Relaxed structures from a DFT study of gaseous GeF2Cl; name: chlorodifluorogermyl radical

They can include metastable forms and fragments. An ion may have rearranged or come apart. Learned potentials proposed many of the starting structures.

The neutral form of GeF2Cl (1 Cl, 2 F and 1 Ge atoms, doublet), relaxed in ωB97X-D3(BJ):
4
pbc="F F F"
Ge -0.389 0 -0.352
F 0.933 -0.866 -1.052
F 0.179 1.626 -0.209
Cl -0.723 -0.759 1.614

The cation of GeF2Cl (1 Cl, 2 F and 1 Ge atoms, charge +1, singlet), relaxed in ωB97X-D3(BJ):
4
pbc="F F F"
Ge 0.02 0.021 -0.041
F 0.802 -0.872 -1.202
F -0.042 1.647 -0.374
Cl -0.78 -0.795 1.617

The anion of GeF2Cl (1 Cl, 2 F and 1 Ge atoms, charge -1, singlet), relaxed in ωB97X-D3(BJ):
4
pbc="F F F"
Ge -0.436 -0.133 0.629
F 0.677 -1.462 0.107
F 0.864 1.117 0.782
Cl -1.105 0.478 -1.519
